Relaxed structures from a DFT study of an adlayer of SiCl on Co(0001)

They can include metastable forms and reference structures, such as a clean host or a free molecule. Learned potentials proposed many of the starting structures, and made any amorphous part.

A slab (ClCo64Si, net moment 102.6 μB), relaxed in rev-vdW-DF2 with the first 32 atoms held:
66
Lattice="9.913 0 0 -4.9565 8.5849 0 0 0 22.5" pbc="T T F"
Co 0 1.431 6
Co 2.478 1.431 6
Co 4.957 1.431 6
Co 7.435 1.431 6
Co -1.239 3.577 6
Co 1.239 3.577 6
Co 3.717 3.577 6
Co 6.196 3.577 6
Co -2.478 5.723 6
Co 0 5.723 6
Co 2.478 5.723 6
Co 4.957 5.723 6
Co -3.717 7.87 6
Co -1.239 7.87 6
Co 1.239 7.87 6
Co 3.717 7.87 6
Co 1.239 0.715 8.001
Co 3.717 0.715 8.001
Co 6.196 0.715 8.001
Co 8.674 0.715 8.001
Co 0 2.862 8.001
Co 2.478 2.862 8.001
Co 4.957 2.862 8.001
Co 7.435 2.862 8.001
Co -1.239 5.008 8.001
Co 1.239 5.008 8.001
Co 3.717 5.008 8.001
Co 6.196 5.008 8.001
Co -2.478 7.154 8.001
Co 0 7.154 8.001
Co 2.478 7.154 8.001
Co 4.957 7.154 8.001
Co 0.002 1.437 10.028
Co 4.964 1.435 10.029
Co 7.44 1.429 10.038
Co 1.235 3.571 10.029
Co 3.731 3.571 10.028
Co 0.004 5.719 10.038
Co 2.484 5.717 10.041
Co 4.962 5.72 10.037
Co -3.706 7.86 10.028
Co -1.24 7.86 10.029
Co 1.242 7.867 10.04
Co 3.725 7.868 10.041
Co 2.483 1.428 10.053
Co -1.235 3.574 10.053
Co 6.201 3.575 10.051
Co -2.474 5.719 10.051
Co 1.183 0.679 11.99
Co 3.775 0.682 11.993
Co 6.2 0.713 11.979
Co 8.675 0.714 11.979
Co 0.01 2.855 11.999
Co 2.482 2.926 11.993
Co 4.952 2.856 11.999
Co 7.438 2.857 11.987
Co -1.234 5.008 11.987
Co 1.241 5.007 11.979
Co 3.721 5.008 11.979
Co 6.195 5.008 11.987
Co 4.958 7.15 11.979
Co -2.476 7.161 11.999
Co 0.004 7.151 11.979
Co 2.48 7.152 11.978
Si 2.476 1.427 13.636
Cl 2.457 1.426 15.691

A slab (ClCo64Si, net moment 102.9 μB), relaxed in rev-vdW-DF2 with the first 32 atoms held:
66
Lattice="9.913 0 0 -4.9565 8.5849 0 0 0 22.5" pbc="T T F"
Co 0 1.431 6
Co 2.478 1.431 6
Co 4.957 1.431 6
Co 7.435 1.431 6
Co -1.239 3.577 6
Co 1.239 3.577 6
Co 3.717 3.577 6
Co 6.196 3.577 6
Co -2.478 5.723 6
Co 0 5.723 6
Co 2.478 5.723 6
Co 4.957 5.723 6
Co -3.717 7.87 6
Co -1.239 7.87 6
Co 1.239 7.87 6
Co 3.717 7.87 6
Co 1.239 0.715 8.001
Co 3.717 0.715 8.001
Co 6.196 0.715 8.001
Co 8.674 0.715 8.001
Co 0 2.862 8.001
Co 2.478 2.862 8.001
Co 4.957 2.862 8.001
Co 7.435 2.862 8.001
Co -1.239 5.008 8.001
Co 1.239 5.008 8.001
Co 3.717 5.008 8.001
Co 6.196 5.008 8.001
Co -2.478 7.154 8.001
Co 0 7.154 8.001
Co 2.478 7.154 8.001
Co 4.957 7.154 8.001
Co 0.006 1.426 10.042
Co 2.483 1.426 10.042
Co 4.961 1.428 10.039
Co 7.441 1.428 10.038
Co -1.229 3.576 10.024
Co 1.245 3.574 10.042
Co 3.719 3.576 10.024
Co 6.2 3.574 10.039
Co -2.474 5.721 10.042
Co 0.004 5.72 10.041
Co 2.483 5.72 10.042
Co 4.963 5.721 10.042
Co -3.712 7.866 10.041
Co -1.235 7.867 10.042
Co 1.245 7.861 10.023
Co 3.725 7.866 10.041
Co 1.242 0.713 11.979
Co 3.728 0.718 12.001
Co 6.198 0.669 11.998
Co 8.668 0.718 11.999
Co 0.002 2.859 11.98
Co 2.482 2.859 11.98
Co 4.921 2.882 12
Co 7.475 2.882 12
Co -1.238 5.006 11.979
Co 1.242 5.006 11.984
Co 3.721 5.006 11.98
Co 6.198 4.998 12.001
Co -2.476 7.153 11.98
Co 0.002 7.154 11.979
Co 2.482 7.154 11.98
Co 4.96 7.153 11.979
Si 6.193 2.142 13.671
Cl 6.205 2.124 15.724

A slab (Cl3Co64Si3, net moment 99.6 μB), relaxed in rev-vdW-DF2 with the first 32 atoms held:
70
Lattice="9.913 0 0 -4.9565 8.5849 0 0 0 22.5" pbc="T T F"
Co 0 1.431 6
Co 2.478 1.431 6
Co 4.957 1.431 6
Co 7.435 1.431 6
Co -1.239 3.577 6
Co 1.239 3.577 6
Co 3.717 3.577 6
Co 6.196 3.577 6
Co -2.478 5.723 6
Co 0 5.723 6
Co 2.478 5.723 6
Co 4.957 5.723 6
Co -3.717 7.87 6
Co -1.239 7.87 6
Co 1.239 7.87 6
Co 3.717 7.87 6
Co 1.239 0.715 8.001
Co 3.717 0.715 8.001
Co 6.196 0.715 8.001
Co 8.674 0.715 8.001
Co 0 2.862 8.001
Co 2.478 2.862 8.001
Co 4.957 2.862 8.001
Co 7.435 2.862 8.001
Co -1.239 5.008 8.001
Co 1.239 5.008 8.001
Co 3.717 5.008 8.001
Co 6.196 5.008 8.001
Co -2.478 7.154 8.001
Co 0 7.154 8.001
Co 2.478 7.154 8.001
Co 4.957 7.154 8.001
Co -0.012 1.432 10.019
Co 2.493 1.422 10.012
Co 4.946 1.423 10.034
Co 7.429 1.432 10.046
Co -1.24 3.578 10.033
Co 1.232 3.587 10.019
Co 3.719 3.584 10.043
Co 6.199 3.587 10.022
Co -2.485 5.715 10.022
Co -0.004 5.728 10.046
Co 2.482 5.714 10.04
Co -3.723 7.864 10.043
Co -1.238 7.882 10.034
Co 1.234 7.872 10.003
Co 3.727 7.871 10.04
Co 4.954 5.725 10.064
Co 2.423 7.186 11.944
Co 3.706 0.722 12.021
Co 6.191 0.709 11.974
Co 8.671 0.726 11.996
Co 1.234 0.79 11.969
Co 2.411 2.828 11.969
Co 5.031 2.821 11.968
Co -0.004 2.864 11.972
Co 7.445 2.859 11.975
Co -1.231 5 11.975
Co 1.229 5.006 11.996
Co 6.221 4.993 11.991
Co -2.406 7.11 11.968
Co 0.003 7.161 11.974
Co 3.711 5.004 12.108
Co 4.957 7.161 12.108
Si 3.741 3.407 13.649
Si -3.558 7.934 13.649
Si 3.557 6.532 13.707
Cl 3.712 3.108 15.68
Cl 3.264 6.701 15.73
Cl -3.313 8.108 15.68

A slab (Cl3Co64Si3, net moment 100.2 μB), relaxed in rev-vdW-DF2 with the first 32 atoms held:
70
Lattice="9.913 0 0 -4.9565 8.5849 0 0 0 22.5" pbc="T T F"
Co 0 1.431 6
Co 2.478 1.431 6
Co 4.957 1.431 6
Co 7.435 1.431 6
Co -1.239 3.577 6
Co 1.239 3.577 6
Co 3.717 3.577 6
Co 6.196 3.577 6
Co -2.478 5.723 6
Co 0 5.723 6
Co 2.478 5.723 6
Co 4.957 5.723 6
Co -3.717 7.87 6
Co -1.239 7.87 6
Co 1.239 7.87 6
Co 3.717 7.87 6
Co 1.239 0.715 8.001
Co 3.717 0.715 8.001
Co 6.196 0.715 8.001
Co 8.674 0.715 8.001
Co 0 2.862 8.001
Co 2.478 2.862 8.001
Co 4.957 2.862 8.001
Co 7.435 2.862 8.001
Co -1.239 5.008 8.001
Co 1.239 5.008 8.001
Co 3.717 5.008 8.001
Co 6.196 5.008 8.001
Co -2.478 7.154 8.001
Co 0 7.154 8.001
Co 2.478 7.154 8.001
Co 4.957 7.154 8.001
Co 0.006 1.432 10.041
Co 2.484 1.435 10.043
Co 4.966 1.42 10.047
Co 7.436 1.424 10.039
Co -1.227 3.581 10.007
Co 1.246 3.58 10.043
Co 3.717 3.575 9.986
Co 6.199 3.579 10.036
Co -2.473 5.724 10.043
Co 0.011 5.718 10.014
Co 2.475 5.735 10.047
Co 4.962 5.723 10.035
Co -3.706 7.875 10.009
Co -1.239 7.881 10.017
Co 3.714 7.871 10.039
Co 1.252 7.876 10.055
Co 1.243 0.716 11.972
Co 3.711 0.708 11.996
Co 8.69 0.724 11.994
Co 0.003 2.866 11.97
Co 2.475 2.862 11.971
Co 4.899 2.887 11.966
Co 7.496 2.898 11.963
Co 3.715 4.948 11.968
Co -1.241 5.009 11.965
Co 1.231 5.009 11.996
Co 6.184 5 12.033
Co -0.067 7.117 11.955
Co -2.478 7.15 11.967
Co 5.019 7.187 11.963
Co 6.194 0.761 12.119
Co 2.515 7.133 12.115
Si 6.212 2.366 13.672
Si 3.906 6.355 13.674
Si 1.111 7.796 13.686
Cl 6.214 2.643 15.705
Cl 4.143 6.211 15.707
Cl 0.794 7.62 15.708

A slab (Cl3Co64Si3, net moment 99.8 μB), relaxed in rev-vdW-DF2 with the first 32 atoms held:
70
Lattice="9.913 0 0 -4.9565 8.5849 0 0 0 22.5" pbc="T T F"
Co 0 1.431 6
Co 2.478 1.431 6
Co 4.957 1.431 6
Co 7.435 1.431 6
Co -1.239 3.577 6
Co 1.239 3.577 6
Co 3.717 3.577 6
Co 6.196 3.577 6
Co -2.478 5.723 6
Co 0 5.723 6
Co 2.478 5.723 6
Co 4.957 5.723 6
Co -3.717 7.87 6
Co -1.239 7.87 6
Co 1.239 7.87 6
Co 3.717 7.87 6
Co 1.239 0.715 8.001
Co 3.717 0.715 8.001
Co 6.196 0.715 8.001
Co 8.674 0.715 8.001
Co 0 2.862 8.001
Co 2.478 2.862 8.001
Co 4.957 2.862 8.001
Co 7.435 2.862 8.001
Co -1.239 5.008 8.001
Co 1.239 5.008 8.001
Co 3.717 5.008 8.001
Co 6.196 5.008 8.001
Co -2.478 7.154 8.001
Co 0 7.154 8.001
Co 2.478 7.154 8.001
Co 4.957 7.154 8.001
Co -0.011 1.436 10.013
Co 2.502 1.434 10
Co 4.956 1.436 10.026
Co -1.238 3.565 10.013
Co 1.243 3.579 10.041
Co 3.726 3.581 10.042
Co 6.203 3.562 10.033
Co 0.014 5.741 10
Co 2.487 5.729 10.043
Co 4.961 5.726 9.988
Co -3.716 7.861 10.049
Co 1.245 7.869 10.026
Co 3.708 7.883 10.034
Co 7.445 1.437 10.098
Co -2.485 5.73 10.051
Co -1.25 7.862 10.063
Co 1.268 0.815 11.923
Co -1.144 4.988 11.926
Co 3.708 0.711 11.983
Co 6.131 0.68 11.983
Co 4.953 2.846 11.992
Co 0.002 2.865 11.978
Co 2.486 2.869 11.97
Co 1.246 5.014 11.968
Co 3.714 5.006 11.972
Co 6.112 4.969 11.976
Co 4.881 7.098 11.975
Co -0.01 7.151 11.982
Co 2.462 7.162 11.996
Co 8.764 0.677 12.082
Co 7.447 2.958 12.08
Co -2.491 7.156 12.155
Si -2.396 5.435 13.642
Si -3.949 8.102 13.641
Si 7.359 1.383 13.658
Cl 7.266 1.35 15.708
Cl -2.32 5.169 15.676
Cl -4.139 8.298 15.676

A slab (Cl4Co64Si4, net moment 98.4 μB), relaxed in rev-vdW-DF2 with the first 32 atoms held:
72
Lattice="9.913 0 0 -4.9565 8.5849 0 0 0 22.5" pbc="T T F"
Co 0 1.431 6
Co 2.478 1.431 6
Co 4.957 1.431 6
Co 7.435 1.431 6
Co -1.239 3.577 6
Co 1.239 3.577 6
Co 3.717 3.577 6
Co 6.196 3.577 6
Co -2.478 5.723 6
Co 0 5.723 6
Co 2.478 5.723 6
Co 4.957 5.723 6
Co -3.717 7.87 6
Co -1.239 7.87 6
Co 1.239 7.87 6
Co 3.717 7.87 6
Co 1.239 0.715 8.001
Co 3.717 0.715 8.001
Co 6.196 0.715 8.001
Co 8.674 0.715 8.001
Co 0 2.862 8.001
Co 2.478 2.862 8.001
Co 4.957 2.862 8.001
Co 7.435 2.862 8.001
Co -1.239 5.008 8.001
Co 1.239 5.008 8.001
Co 3.717 5.008 8.001
Co 6.196 5.008 8.001
Co -2.478 7.154 8.001
Co 0 7.154 8.001
Co 2.478 7.154 8.001
Co 4.957 7.154 8.001
Co -0.01 1.44 10.041
Co 2.486 1.443 10.037
Co 4.95 1.422 10.013
Co 7.44 1.423 10.018
Co -1.234 3.577 10.038
Co 3.707 3.582 10.046
Co 6.199 3.596 10.001
Co -2.491 5.723 10.028
Co 0.013 5.723 10.016
Co 2.482 5.712 10.045
Co -3.713 7.867 9.973
Co -1.243 7.867 10.041
Co 1.235 7.871 10.002
Co 3.72 7.869 10.037
Co 1.236 3.574 10.061
Co 4.953 5.709 10.053
Co 1.24 0.653 11.935
Co 5.026 2.825 11.941
Co 3.727 0.712 11.992
Co 6.193 0.709 11.957
Co 8.66 0.692 12.024
Co 7.372 2.816 11.96
Co 1.221 5.035 11.993
Co 6.218 4.993 12.015
Co -1.235 5.095 11.961
Co -2.482 7.155 11.963
Co 0 7.163 11.965
Co 2.416 7.185 11.964
Co 5.019 7.181 11.965
Co 2.473 2.843 12.1
Co -0.019 2.857 12.095
Co 3.729 5.054 12.112
Si -1.388 3.682 13.641
Si 1.209 1.972 13.698
Si 3.867 3.512 13.68
Si 3.706 6.649 13.667
Cl 1.158 1.56 15.707
Cl 4.238 3.36 15.694
Cl -1.649 3.833 15.674
Cl 3.712 6.938 15.699

A slab (Cl4Co64Si4, net moment 98.5 μB), relaxed in rev-vdW-DF2 with the first 32 atoms held:
72
Lattice="9.913 0 0 -4.9565 8.5849 0 0 0 22.5" pbc="T T F"
Co 0 1.431 6
Co 2.478 1.431 6
Co 4.957 1.431 6
Co 7.435 1.431 6
Co -1.239 3.577 6
Co 1.239 3.577 6
Co 3.717 3.577 6
Co 6.196 3.577 6
Co -2.478 5.723 6
Co 0 5.723 6
Co 2.478 5.723 6
Co 4.957 5.723 6
Co -3.717 7.87 6
Co -1.239 7.87 6
Co 1.239 7.87 6
Co 3.717 7.87 6
Co 1.239 0.715 8.001
Co 3.717 0.715 8.001
Co 6.196 0.715 8.001
Co 8.674 0.715 8.001
Co 0 2.862 8.001
Co 2.478 2.862 8.001
Co 4.957 2.862 8.001
Co 7.435 2.862 8.001
Co -1.239 5.008 8.001
Co 1.239 5.008 8.001
Co 3.717 5.008 8.001
Co 6.196 5.008 8.001
Co -2.478 7.154 8.001
Co 0 7.154 8.001
Co 2.478 7.154 8.001
Co 4.957 7.154 8.001
Co 0.009 1.434 10.034
Co 2.495 1.427 10.013
Co 7.436 1.423 10.029
Co -1.228 3.581 9.996
Co 1.244 3.592 10.014
Co 3.73 3.582 10.039
Co 6.193 3.578 10.03
Co -2.469 5.727 10.034
Co 0.016 5.719 10.013
Co 4.958 5.715 10.029
Co -3.706 7.874 9.995
Co -1.234 7.885 10.014
Co 1.252 7.874 10.039
Co 3.714 7.871 10.03
Co 4.963 1.432 10.061
Co 2.485 5.724 10.061
Co 2.401 2.815 11.941
Co 7.499 2.894 11.934
Co -0.077 7.108 11.942
Co 5.021 7.186 11.933
Co 1.24 0.709 11.958
Co 3.697 0.702 11.99
Co 8.693 0.723 11.992
Co -0.002 2.861 11.958
Co -1.238 5.002 11.958
Co 1.218 4.994 11.989
Co 6.215 5.016 11.991
Co -2.479 7.154 11.959
Co 6.203 0.726 12.086
Co 4.973 2.857 12.083
Co 3.724 5.018 12.087
Co 2.495 7.149 12.083
Si 6.367 2.243 13.695
Si 3.566 3.481 13.674
Si 3.889 6.536 13.695
Si 1.088 7.775 13.674
Cl 6.733 2.449 15.706
Cl 3.197 3.272 15.687
Cl 4.256 6.743 15.706
Cl 0.72 7.566 15.687

A slab (Cl4Co64Si4, net moment 98.7 μB), relaxed in rev-vdW-DF2 with the first 32 atoms held:
72
Lattice="9.913 0 0 -4.9565 8.5849 0 0 0 22.5" pbc="T T F"
Co 0 1.431 6
Co 2.478 1.431 6
Co 4.957 1.431 6
Co 7.435 1.431 6
Co -1.239 3.577 6
Co 1.239 3.577 6
Co 3.717 3.577 6
Co 6.196 3.577 6
Co -2.478 5.723 6
Co 0 5.723 6
Co 2.478 5.723 6
Co 4.957 5.723 6
Co -3.717 7.87 6
Co -1.239 7.87 6
Co 1.239 7.87 6
Co 3.717 7.87 6
Co 1.239 0.715 8.001
Co 3.717 0.715 8.001
Co 6.196 0.715 8.001
Co 8.674 0.715 8.001
Co 0 2.862 8.001
Co 2.478 2.862 8.001
Co 4.957 2.862 8.001
Co 7.435 2.862 8.001
Co -1.239 5.008 8.001
Co 1.239 5.008 8.001
Co 3.717 5.008 8.001
Co 6.196 5.008 8.001
Co -2.478 7.154 8.001
Co 0 7.154 8.001
Co 2.478 7.154 8.001
Co 4.957 7.154 8.001
Co -0.002 1.429 10.035
Co 2.487 1.441 10.039
Co 4.95 1.44 10.039
Co 7.439 1.428 10.037
Co -1.236 3.585 9.977
Co 1.253 3.578 10.039
Co 6.185 3.579 10.039
Co -2.479 5.721 10.035
Co 0.002 5.722 10.034
Co 2.484 5.711 10.04
Co 4.953 5.711 10.039
Co -3.707 7.864 9.975
Co -1.238 7.871 10.035
Co 1.234 7.863 9.977
Co 3.718 7.872 10.034
Co 3.719 3.576 10.07
Co 1.243 0.648 11.953
Co 6.196 0.646 11.952
Co 3.72 0.699 11.993
Co -0.054 2.896 11.954
Co 7.495 2.896 11.952
Co -1.239 5.013 11.96
Co 1.221 5.018 11.992
Co 6.211 5.015 11.994
Co -2.474 7.152 11.959
Co -0.005 7.152 11.96
Co 2.422 7.183 11.954
Co 5.016 7.186 11.952
Co 8.674 0.716 12.069
Co 2.431 2.834 12.113
Co 5.011 2.83 12.108
Co 3.718 5.063 12.113
Si 1.029 2.026 13.659
Si 6.411 2.022 13.659
Si 3.728 3.572 13.734
Si 3.717 6.681 13.659
Cl 0.712 1.828 15.675
Cl 6.737 1.834 15.675
Cl 3.73 7.056 15.676
Cl 3.719 3.578 15.79

A slab (Cl4Co64Si4, net moment 98.2 μB), relaxed in rev-vdW-DF2 with the first 32 atoms held:
72
Lattice="9.913 0 0 -4.9565 8.5849 0 0 0 22.5" pbc="T T F"
Co 0 1.431 6
Co 2.478 1.431 6
Co 4.957 1.431 6
Co 7.435 1.431 6
Co -1.239 3.577 6
Co 1.239 3.577 6
Co 3.717 3.577 6
Co 6.196 3.577 6
Co -2.478 5.723 6
Co 0 5.723 6
Co 2.478 5.723 6
Co 4.957 5.723 6
Co -3.717 7.87 6
Co -1.239 7.87 6
Co 1.239 7.87 6
Co 3.717 7.87 6
Co 1.239 0.715 8.001
Co 3.717 0.715 8.001
Co 6.196 0.715 8.001
Co 8.674 0.715 8.001
Co 0 2.862 8.001
Co 2.478 2.862 8.001
Co 4.957 2.862 8.001
Co 7.435 2.862 8.001
Co -1.239 5.008 8.001
Co 1.239 5.008 8.001
Co 3.717 5.008 8.001
Co 6.196 5.008 8.001
Co -2.478 7.154 8.001
Co 0 7.154 8.001
Co 2.478 7.154 8.001
Co 4.957 7.154 8.001
Co -0.01 1.429 10.017
Co 2.497 1.421 10.014
Co 4.938 1.42 10.015
Co 7.444 1.429 10.017
Co -1.238 3.576 10.026
Co 1.236 3.587 10.017
Co 3.718 3.589 10.035
Co 6.2 3.584 10.016
Co -2.482 5.716 10.016
Co 0.007 5.716 10.017
Co -3.727 7.863 10.035
Co -1.239 7.891 10.015
Co 1.249 7.864 10.035
Co 2.482 5.725 10.062
Co 4.954 5.725 10.062
Co 3.718 7.866 10.062
Co 3.718 0.715 12.032
Co 8.673 0.747 11.988
Co 1.239 0.794 11.956
Co 6.197 0.795 11.956
Co 2.411 2.822 11.957
Co 5.027 2.823 11.954
Co -0.006 2.865 11.966
Co 7.447 2.866 11.966
Co -1.237 4.995 11.966
Co 1.211 4.993 11.988
Co 6.226 4.991 11.984
Co -2.41 7.113 11.955
Co -0.069 7.113 11.955
Co 3.72 4.988 12.1
Co 2.461 7.164 12.095
Co 4.975 7.163 12.1
Si 3.725 3.382 13.638
Si -3.546 7.963 13.638
Si 1.071 7.966 13.64
Si 3.712 6.442 13.758
Cl 3.719 2.971 15.649
Cl -3.197 8.18 15.649
Cl 0.714 8.168 15.651
Cl 3.721 6.437 15.812

A slab (Cl5Co64Si5, net moment 96.7 μB), relaxed in rev-vdW-DF2 with the first 32 atoms held:
74
Lattice="9.913 0 0 -4.9565 8.5849 0 0 0 22.5" pbc="T T F"
Co 0 1.431 6
Co 2.478 1.431 6
Co 4.957 1.431 6
Co 7.435 1.431 6
Co -1.239 3.577 6
Co 1.239 3.577 6
Co 3.717 3.577 6
Co 6.196 3.577 6
Co -2.478 5.723 6
Co 0 5.723 6
Co 2.478 5.723 6
Co 4.957 5.723 6
Co -3.717 7.87 6
Co -1.239 7.87 6
Co 1.239 7.87 6
Co 3.717 7.87 6
Co 1.239 0.715 8.001
Co 3.717 0.715 8.001
Co 6.196 0.715 8.001
Co 8.674 0.715 8.001
Co 0 2.862 8.001
Co 2.478 2.862 8.001
Co 4.957 2.862 8.001
Co 7.435 2.862 8.001
Co -1.239 5.008 8.001
Co 1.239 5.008 8.001
Co 3.717 5.008 8.001
Co 6.196 5.008 8.001
Co -2.478 7.154 8.001
Co 0 7.154 8.001
Co 2.478 7.154 8.001
Co 4.957 7.154 8.001
Co 0.004 1.424 10.044
Co 7.43 1.423 10.044
Co -1.238 3.579 9.968
Co 1.252 3.58 10.047
Co 3.719 3.563 10.039
Co 6.183 3.581 10.048
Co -2.485 5.713 10.025
Co 0.005 5.716 10.025
Co 2.459 5.716 9.999
Co 4.975 5.717 9.998
Co -3.715 7.879 10.029
Co -1.239 7.891 9.988
Co 1.238 7.878 10.03
Co 3.718 7.883 9.988
Co 2.478 1.432 10.066
Co 4.957 1.433 10.065
Co -0.055 2.896 11.941
Co 7.494 2.895 11.941
Co 3.716 5.083 11.929
Co -2.412 7.119 11.948
Co -0.066 7.117 11.948
Co 2.541 7.123 11.948
Co 4.898 7.122 11.949
Co 3.719 0.683 11.986
Co 8.674 0.706 12.003
Co -1.24 5 11.951
Co 1.235 5.033 12.017
Co 6.198 5.031 12.018
Co 1.23 0.698 12.104
Co 6.206 0.695 12.104
Co 2.452 2.87 12.096
Co 4.986 2.868 12.093
Si -3.7 7.673 13.638
Si 1.227 7.667 13.638
Si 1.071 2.213 13.7
Si 6.364 2.21 13.699
Si 3.723 3.737 13.676
Cl 0.716 2.347 15.716
Cl 6.728 2.345 15.714
Cl 3.721 4.231 15.67
Cl -3.694 7.359 15.668
Cl 1.213 7.356 15.668

A slab (Cl5Co64Si5, net moment 97.3 μB), relaxed in rev-vdW-DF2 with the first 32 atoms held:
74
Lattice="9.913 0 0 -4.9565 8.5849 0 0 0 22.5" pbc="T T F"
Co 0 1.431 6
Co 2.478 1.431 6
Co 4.957 1.431 6
Co 7.435 1.431 6
Co -1.239 3.577 6
Co 1.239 3.577 6
Co 3.717 3.577 6
Co 6.196 3.577 6
Co -2.478 5.723 6
Co 0 5.723 6
Co 2.478 5.723 6
Co 4.957 5.723 6
Co -3.717 7.87 6
Co -1.239 7.87 6
Co 1.239 7.87 6
Co 3.717 7.87 6
Co 1.239 0.715 8.001
Co 3.717 0.715 8.001
Co 6.196 0.715 8.001
Co 8.674 0.715 8.001
Co 0 2.862 8.001
Co 2.478 2.862 8.001
Co 4.957 2.862 8.001
Co 7.435 2.862 8.001
Co -1.239 5.008 8.001
Co 1.239 5.008 8.001
Co 3.717 5.008 8.001
Co 6.196 5.008 8.001
Co -2.478 7.154 8.001
Co 0 7.154 8.001
Co 2.478 7.154 8.001
Co 4.957 7.154 8.001
Co 0.005 1.418 10.032
Co 4.944 1.445 10.041
Co 7.438 1.429 10.031
Co -1.236 3.581 9.963
Co 1.255 3.578 10.03
Co 6.178 3.581 10.041
Co -2.488 5.71 10.009
Co 0.001 5.723 10.03
Co 2.485 5.709 10.031
Co -3.718 7.87 10.028
Co -1.232 7.885 10.009
Co 1.238 7.865 9.963
Co 3.731 7.871 10.032
Co 2.479 1.43 10.059
Co 3.721 3.575 10.058
Co 4.958 5.723 10.059
Co 6.191 0.639 11.947
Co -0.051 2.893 11.92
Co 7.499 2.904 11.947
Co -1.232 5.006 11.949
Co -2.396 7.106 11.928
Co 0.005 7.149 11.949
Co 2.425 7.183 11.92
Co 3.737 0.683 11.995
Co 8.641 0.734 12.025
Co 1.222 5.018 11.994
Co 6.234 5.007 11.995
Co 1.235 0.717 12.075
Co 5.018 2.826 12.104
Co 2.451 2.856 12.091
Co 3.708 5.034 12.091
Co 4.953 7.157 12.075
Si 6.428 2.012 13.648
Si 1.039 2.21 13.689
Si 3.746 3.56 13.735
Si 3.562 6.58 13.689
Si -3.54 7.768 13.665
Cl 6.764 1.817 15.661
Cl 0.559 2.352 15.68
Cl 3.2 6.925 15.68
Cl -3.165 7.551 15.676
Cl 3.807 3.525 15.793

A slab (Cl5Co64Si5, net moment 96.8 μB), relaxed in rev-vdW-DF2 with the first 32 atoms held:
74
Lattice="9.913 0 0 -4.9565 8.5849 0 0 0 22.5" pbc="T T F"
Co 0 1.431 6
Co 2.478 1.431 6
Co 4.957 1.431 6
Co 7.435 1.431 6
Co -1.239 3.577 6
Co 1.239 3.577 6
Co 3.717 3.577 6
Co 6.196 3.577 6
Co -2.478 5.723 6
Co 0 5.723 6
Co 2.478 5.723 6
Co 4.957 5.723 6
Co -3.717 7.87 6
Co -1.239 7.87 6
Co 1.239 7.87 6
Co 3.717 7.87 6
Co 1.239 0.715 8.001
Co 3.717 0.715 8.001
Co 6.196 0.715 8.001
Co 8.674 0.715 8.001
Co 0 2.862 8.001
Co 2.478 2.862 8.001
Co 4.957 2.862 8.001
Co 7.435 2.862 8.001
Co -1.239 5.008 8.001
Co 1.239 5.008 8.001
Co 3.717 5.008 8.001
Co 6.196 5.008 8.001
Co -2.478 7.154 8.001
Co 0 7.154 8.001
Co 2.478 7.154 8.001
Co 4.957 7.154 8.001
Co 4.95 1.439 10.031
Co 7.443 1.439 10.031
Co -1.234 3.563 10.032
Co 3.716 3.563 10.031
Co -2.498 5.709 9.999
Co 0.011 5.717 10.007
Co 2.467 5.716 10.007
Co 4.977 5.71 9.999
Co -3.716 7.878 10.025
Co -1.231 7.88 10.005
Co 1.241 7.863 9.988
Co 3.712 7.88 10.007
Co 0.006 1.429 10.06
Co 2.475 1.429 10.06
Co 1.241 3.573 10.061
Co 6.197 3.58 10.065
Co 6.199 0.638 11.929
Co -1.238 5.092 11.925
Co 3.717 5.093 11.924
Co -2.401 7.119 11.938
Co 4.884 7.117 11.943
Co 0.014 7.155 11.947
Co 2.471 7.154 11.949
Co 3.742 0.685 11.99
Co 8.654 0.687 11.988
Co 1.24 5.04 11.986
Co 6.199 5.049 12.014
Co 1.242 0.682 12.094
Co 0.003 2.868 12.082
Co 2.481 2.868 12.086
Co 4.975 2.853 12.07
Co 7.423 2.853 12.074
Si -3.709 7.644 13.624
Si 6.197 1.946 13.683
Si -1.27 3.764 13.666
Si 3.76 3.762 13.665
Si 1.24 2.123 13.753
Cl 3.877 4.282 15.649
Cl -3.711 7.224 15.632
Cl 6.197 1.526 15.695
Cl -1.389 4.275 15.653
Cl 1.248 2.053 15.809

A slab (Cl6Co64Si6, net moment 95.6 μB), relaxed in rev-vdW-DF2 with the first 32 atoms held:
76
Lattice="9.913 0 0 -4.9565 8.5849 0 0 0 22.5" pbc="T T F"
Co 0 1.431 6
Co 2.478 1.431 6
Co 4.957 1.431 6
Co 7.435 1.431 6
Co -1.239 3.577 6
Co 1.239 3.577 6
Co 3.717 3.577 6
Co 6.196 3.577 6
Co -2.478 5.723 6
Co 0 5.723 6
Co 2.478 5.723 6
Co 4.957 5.723 6
Co -3.717 7.87 6
Co -1.239 7.87 6
Co 1.239 7.87 6
Co 3.717 7.87 6
Co 1.239 0.715 8.001
Co 3.717 0.715 8.001
Co 6.196 0.715 8.001
Co 8.674 0.715 8.001
Co 0 2.862 8.001
Co 2.478 2.862 8.001
Co 4.957 2.862 8.001
Co 7.435 2.862 8.001
Co -1.239 5.008 8.001
Co 1.239 5.008 8.001
Co 3.717 5.008 8.001
Co 6.196 5.008 8.001
Co -2.478 7.154 8.001
Co 0 7.154 8.001
Co 2.478 7.154 8.001
Co 4.957 7.154 8.001
Co -1.234 3.575 9.931
Co 0.005 1.42 10.038
Co 7.431 1.419 10.039
Co 1.252 3.578 10.038
Co 3.721 3.56 10.029
Co 6.188 3.58 10.039
Co -2.485 5.729 10.038
Co 0.009 5.731 10.039
Co 2.463 5.711 9.982
Co 4.975 5.713 9.983
Co -3.701 7.877 10.029
Co 1.228 7.875 10.028
Co 3.721 7.888 9.982
Co 2.481 1.43 10.053
Co 4.959 1.429 10.05
Co -1.237 7.868 10.051
Co -0.054 2.894 11.921
Co 7.499 2.893 11.922
Co -1.236 4.937 11.921
Co 3.721 5.08 11.917
Co 2.548 7.113 11.912
Co 4.896 7.117 11.917
Co 3.721 0.714 11.967
Co 8.676 0.701 12.004
Co 1.254 5.013 12.004
Co 6.186 5.013 12.009
Co 1.223 0.727 12.087
Co 6.218 0.722 12.085
Co 2.464 2.871 12.086
Co 4.984 2.868 12.081
Co -2.47 7.13 12.08
Co 0.004 7.129 12.086
Si 1.072 2.245 13.686
Si 6.369 2.237 13.687
Si 3.73 3.749 13.667
Si -1.237 6.243 13.687
Si -3.861 7.777 13.667
Si 1.406 7.771 13.665
Cl 0.693 2.466 15.691
Cl 6.759 2.455 15.69
Cl 3.732 4.218 15.667
Cl -1.24 5.79 15.688
Cl -4.269 7.547 15.667
Cl 1.798 7.539 15.667
